Relaxed structures: Nb2GeO6

The amount of Bi in Nb2GeO6 was varied, by putting it in place of one Nb atom (site 1 of 2) in cells of 36 and 18 atoms. In each cell the atoms and the lattice relaxed.

Nb2GeO6 (Cc), relaxed in SOGGA (VASP):
{"group": "Cc", "cell": {"a": 16.762, "b": 4.853, "c": 5.528, "beta": 90.12}, "sites": [["Ge", "4a", 0.4999, 0.3051, 0.4948], ["Nb", "4a", 0.1628, 0.2447, 0.3808], ["Nb", "4a", 0.3258, 0.2576, 0.0297], ["O", "4a", 0.0606, 0.0774, 0.2938], ["O", "4a", 0.1318, 0.4618, 0.6327], ["O", "4a", 0.2095, 0.0623, 0.0496], ["O", "4a", 0.2717, 0.4373, 0.3464], ["O", "4a", 0.3496, 0.0395, 0.7656], ["O", "4a", 0.4224, 0.4268, 0.0853]]}

Nb2GeO6 (Cc), relaxed in HSEsol (our DFT code):
{"group": "Cc", "cell": {"a": 16.686, "b": 4.83, "c": 5.512, "beta": 90.02}, "sites": [["Ge", "4a", 0.0002, 0.1921, 0.9995], ["Nb", "4a", 0.163, 0.2456, 0.3818], ["Nb", "4a", 0.326, 0.2566, 0.0282], ["O", "4a", 0.0607, 0.0771, 0.2963], ["O", "4a", 0.1324, 0.4606, 0.6321], ["O", "4a", 0.2091, 0.061, 0.0501], ["O", "4a", 0.2718, 0.4375, 0.3446], ["O", "4a", 0.3491, 0.0407, 0.7645], ["O", "4a", 0.4218, 0.4258, 0.0816]]}

Bi substituting for Nb (site 1 of 2) in Nb2GeO6 (Cc), 12.5% Bi, relaxed in HSE06 (our DFT code):
36
Lattice="-0.0268 4.8835 5.587 -0.0436 -4.8908 5.5932 8.4623 -2.4292 0.0045" pbc="T T T"
O 0.926 0.322 1.669
O 4.588 -2.737 1.931
Ge 8.432 -3.364 2.847
Nb 5.501 -1.241 2.939
O 3.549 -0.369 3.131
O 7.095 -2.073 3.257
O 2.235 -2.645 3.538
O 2.134 2.285 3.571
O 5.872 -4.692 4.307
O 5.879 0.186 4.304
O 1.031 -0.36 4.456
O 4.582 -2.151 4.742
O 4.576 2.728 4.695
Nb 2.75 -1.159 4.912
Ge 8.39 -6.416 5.592
Ge -0.001 0.928 5.625
Nb 5.511 -3.604 5.734
Nb 5.474 1.245 5.737
O 3.503 -4.6 5.845
O 3.503 0.296 5.871
O 7.124 -2.818 6.031
O 7.071 2.073 6.019
O 2.16 -2.185 6.299
O 2.24 2.654 6.333
O 5.836 -5.064 7.101
O 5.847 -0.18 7.098
O 1.007 0.405 7.267
O 4.613 -2.717 7.496
Bi 2.74 -3.712 7.603
Nb 2.743 1.218 7.752
Ge -0.024 -0.9 8.401
Nb 5.475 -1.221 8.558
O 3.491 -0.279 8.67
O 7.081 -2.036 8.828
O 0.955 -0.376 10.063
Nb 2.654 -1.312 10.451

Bi substituting for Nb (site 1 of 2) in Nb2GeO6 (Cc), 12.5% Bi, relaxed in PBEsol (our DFT code):
36
Lattice="-0.0241 4.8929 5.5747 -0.0396 -4.8959 5.5772 8.4475 -2.4338 0.0085" pbc="T T T"
O 0.897 0.312 1.639
O 4.585 -2.749 1.938
Ge 8.412 -3.394 2.821
Nb 5.499 -1.25 2.941
O 3.56 -0.4 3.124
O 7.097 -2.097 3.29
O 2.219 -2.654 3.554
O 2.072 2.291 3.591
O 5.885 -4.7 4.296
O 5.892 0.181 4.29
O 1.035 -0.356 4.413
O 4.578 -2.145 4.744
O 4.562 2.73 4.685
Nb 2.746 -1.164 4.897
Ge 8.363 -6.408 5.541
Ge 0.002 0.951 5.57
Nb 5.514 -3.602 5.732
Nb 5.46 1.245 5.735
O 3.522 -4.596 5.806
O 3.506 0.313 5.859
O 7.141 -2.81 6.047
O 7.062 2.095 6.031
O 2.113 -2.17 6.301
O 2.233 2.673 6.348
O 5.857 -5.067 7.078
O 5.858 -0.178 7.078
O 1.009 0.416 7.227
O 4.627 -2.72 7.483
Bi 2.724 -3.717 7.596
Nb 2.737 1.222 7.728
Ge -0.023 -0.907 8.346
Nb 5.466 -1.227 8.553
O 3.498 -0.295 8.646
O 7.093 -2.04 8.842
O 0.955 -0.368 10.018
Nb 2.655 -1.29 10.428

Bi substituting for Nb (site 1 of 2) in Nb2GeO6 (Cc), 12.5% Bi, relaxed in r2SCAN (our DFT code):
36
Lattice="-0.0106 4.8981 5.5876 -0.0276 -4.905 5.5934 8.4734 -2.4362 0.0288" pbc="T T T"
O 0.913 0.315 1.664
O 4.604 -2.759 1.953
Ge 8.449 -3.38 2.875
Nb 5.522 -1.249 2.945
O 3.563 -0.397 3.132
O 7.122 -2.095 3.279
O 2.243 -2.674 3.587
O 2.131 2.265 3.625
O 5.901 -4.692 4.295
O 5.909 0.199 4.29
O 1.034 -0.357 4.45
O 4.598 2.746 4.715
O 4.606 -2.143 4.765
Nb 2.761 -1.159 4.927
Ge 8.414 -6.432 5.615
Ge 0.014 0.937 5.625
Nb 5.542 -3.608 5.742
Nb 5.499 1.251 5.745
O 3.528 -4.597 5.836
O 3.523 0.318 5.872
O 7.107 2.091 6.036
O 7.168 -2.815 6.051
O 2.168 -2.162 6.347
O 2.258 2.688 6.384
O 5.876 -5.091 7.087
O 5.884 -0.193 7.085
O 1.019 0.407 7.265
O 4.654 -2.736 7.516
Bi 2.756 -3.726 7.622
Nb 2.762 1.22 7.768
Ge -0.004 -0.902 8.4
Nb 5.509 -1.228 8.568
O 3.518 -0.301 8.67
O 7.13 -2.048 8.848
O 0.974 -0.374 10.059
Nb 2.683 -1.308 10.471

Bi substituting for Nb (site 1 of 2) in Nb2GeO6 (Cc), 12.5% Bi, relaxed in SOGGA (VASP):
36
Lattice="-0.0177 4.8818 5.553 -0.0328 -4.8835 5.5543 8.4198 -2.4283 0.0181" pbc="T T T"
O 0.89 0.309 1.627
O 4.574 -2.747 1.94
Ge 8.385 -3.399 2.814
Nb 5.488 -1.249 2.935
O 3.553 -0.407 3.113
O 7.082 -2.099 3.289
O 2.214 -2.653 3.559
O 2.063 2.277 3.597
O 5.873 -4.685 4.276
O 5.882 0.184 4.271
O 1.035 -0.355 4.39
O 4.57 -2.133 4.734
O 4.553 2.727 4.675
Nb 2.739 -1.159 4.885
Ge 8.339 -6.382 5.518
Ge 0.008 0.961 5.539
Nb 5.506 -3.59 5.714
Nb 5.451 1.243 5.718
O 3.519 -4.578 5.78
O 3.501 0.322 5.838
O 7.131 -2.797 6.033
O 7.05 2.097 6.015
O 2.108 -2.154 6.295
O 2.232 2.675 6.342
O 5.849 -5.057 7.047
O 5.851 -0.181 7.048
O 1.012 0.419 7.195
O 4.622 -2.718 7.461
Bi 2.719 -3.709 7.573
Nb 2.734 1.218 7.704
Ge -0.014 -0.912 8.304
Nb 5.46 -1.226 8.524
O 3.496 -0.302 8.613
O 7.085 -2.04 8.817
O 0.962 -0.365 9.974
Nb 2.655 -1.282 10.393

Bi substituting for Nb (site 1 of 2) in Nb2GeO6 (Cc), 12.5% Bi, relaxed in HSEsol (our DFT code):
36
Lattice="-0.0128 4.8498 5.526 -0.0283 -4.8546 5.53 8.3824 -2.4128 0.0255" pbc="T T T"
O 0.914 0.317 1.638
O 4.554 -2.729 1.927
Ge 8.358 -3.362 2.82
Nb 5.465 -1.237 2.926
O 3.524 -0.377 3.097
O 7.047 -2.075 3.253
O 2.216 -2.636 3.536
O 2.111 2.248 3.567
O 5.842 -4.648 4.252
O 5.846 0.194 4.25
O 1.026 -0.355 4.395
O 4.553 -2.12 4.703
O 4.546 2.719 4.66
Nb 2.728 -1.15 4.867
Ge 8.32 -6.351 5.533
Ge 0.01 0.94 5.542
Nb 5.482 -3.577 5.687
Nb 5.44 1.239 5.694
O 3.489 -4.551 5.779
O 3.487 0.314 5.816
O 7.085 -2.783 5.996
O 7.028 2.074 5.984
O 2.142 -2.152 6.268
O 2.228 2.654 6.304
O 5.812 -5.034 7.015
O 5.821 -0.19 7.013
O 1.009 0.404 7.177
O 4.588 -2.709 7.429
Bi 2.722 -3.688 7.532
Nb 2.726 1.209 7.672
Ge -0.01 -0.907 8.289
Nb 5.445 -1.219 8.48
O 3.481 -0.296 8.58
O 7.046 -2.036 8.761
O 0.966 -0.367 9.939
Nb 2.649 -1.289 10.344

Bi substituting for Nb (site 1 of 2) in Nb2GeO6 (Cc), 25% Bi, relaxed in HSE06 (our DFT code):
18
Lattice="0.0148 4.9064 -0.0113 -0.0331 -0.0131 5.6018 8.5066 -2.4278 0.0122" pbc="T T T"
Ge 8.494 -1.511 0.017
Nb 5.572 1.291 0.13
O 3.571 0.319 0.261
O 7.181 2.09 0.427
O 2.254 2.765 0.758
O 5.913 -0.167 1.518
O 0.946 0.36 1.68
O 4.7 2.178 1.915
Bi 2.821 1.191 2.029
Ge 8.501 1.565 2.838
Nb 5.549 -1.216 2.963
O 3.584 -0.368 3.149
O 7.16 2.853 3.258
O 2.162 2.26 3.622
O 5.93 0.186 4.322
O 1.033 4.539 4.46
O 4.624 2.728 4.726
Nb 2.721 3.617 4.831

Bi substituting for Nb (site 1 of 2) in Nb2GeO6 (Cc), 25% Bi, relaxed in PBEsol (our DFT code):
18
Lattice="0.0139 4.9217 -0.0084 -0.0307 -0.0098 5.5922 8.4942 -2.4368 0.0144" pbc="T T T"
Nb 5.565 1.291 0.138
O 3.579 0.332 0.235
O 7.182 2.107 0.45
O 2.228 2.814 0.797
O 5.924 -0.17 1.506
O 0.916 0.367 1.651
O 4.72 2.177 1.921
Bi 2.804 1.2 2.043
Ge 8.486 1.558 2.813
Nb 5.545 -1.227 2.964
O 3.593 -0.408 3.142
O 7.158 -2.064 3.307
O 2.105 2.252 3.664
O 5.943 0.184 4.308
O 1.033 4.556 4.425
O 4.614 2.74 4.724
Nb 2.724 3.64 4.835
Ge 8.442 -1.516 5.558

Bi substituting for Nb (site 1 of 2) in Nb2GeO6 (Cc), 25% Bi, relaxed in r2SCAN (our DFT code):
18
Lattice="0.0144 4.9223 -0.0109 -0.0182 -0.0127 5.6049 8.5217 -2.4363 0.0348" pbc="T T T"
Ge 8.508 -1.514 0.037
Nb 5.587 1.299 0.136
O 3.579 0.336 0.25
O 7.207 2.107 0.441
O 2.254 2.808 0.808
O 5.937 -0.182 1.501
O 0.933 0.357 1.678
O 4.729 2.172 1.935
Bi 2.822 1.196 2.05
Ge 8.52 1.568 2.868
Nb 5.571 -1.224 2.969
O 3.598 -0.398 3.151
O 7.194 2.854 3.282
O 2.158 2.24 3.678
O 5.96 0.2 4.308
O 1.034 4.555 4.456
O 4.647 2.749 4.748
Nb 2.736 3.634 4.854

Bi substituting for Nb (site 1 of 2) in Nb2GeO6 (Cc), 25% Bi, relaxed in SOGGA (VASP):
18
Lattice="0.0148 4.9112 -0.0075 -0.0244 -0.0088 5.5693 8.4656 -2.4299 0.0232" pbc="T T T"
Nb 5.55 1.289 0.143
O 3.568 0.339 0.232
O 7.165 2.108 0.457
O 2.22 2.824 0.817
O 5.91 -0.173 1.496
O 0.908 0.373 1.64
O 4.71 2.167 1.922
Bi 2.792 1.199 2.044
Ge 8.463 1.548 2.802
Nb 5.532 -1.226 2.958
O 3.583 -0.414 3.129
O 7.155 2.845 3.297
O 2.099 2.239 3.671
O 5.931 0.188 4.287
O 1.034 4.547 4.403
O 4.605 2.741 4.713
Nb 2.719 3.637 4.825
Ge 8.416 -1.5 5.532

Bi substituting for Nb (site 1 of 2) in Nb2GeO6 (Cc), 25% Bi, relaxed in HSEsol (our DFT code):
18
Lattice="0.0139 4.8708 -0.0073 -0.0193 -0.0086 5.541 8.4261 -2.4114 0.0307" pbc="T T T"
Nb 5.527 1.278 0.148
O 3.537 0.331 0.259
O 7.126 2.086 0.454
O 2.224 2.767 0.796
O 5.869 -0.176 1.492
O 0.931 0.362 1.651
O 4.66 2.15 1.913
Bi 2.785 1.184 2.023
Ge 8.426 1.534 2.813
Nb 5.507 -1.217 2.947
O 3.554 -0.376 3.114
O 7.11 2.818 3.256
O 2.141 2.225 3.622
O 5.895 0.198 4.265
O 1.029 4.512 4.403
O 4.593 2.727 4.69
Nb 2.703 3.601 4.798
Ge 8.393 -1.493 5.554
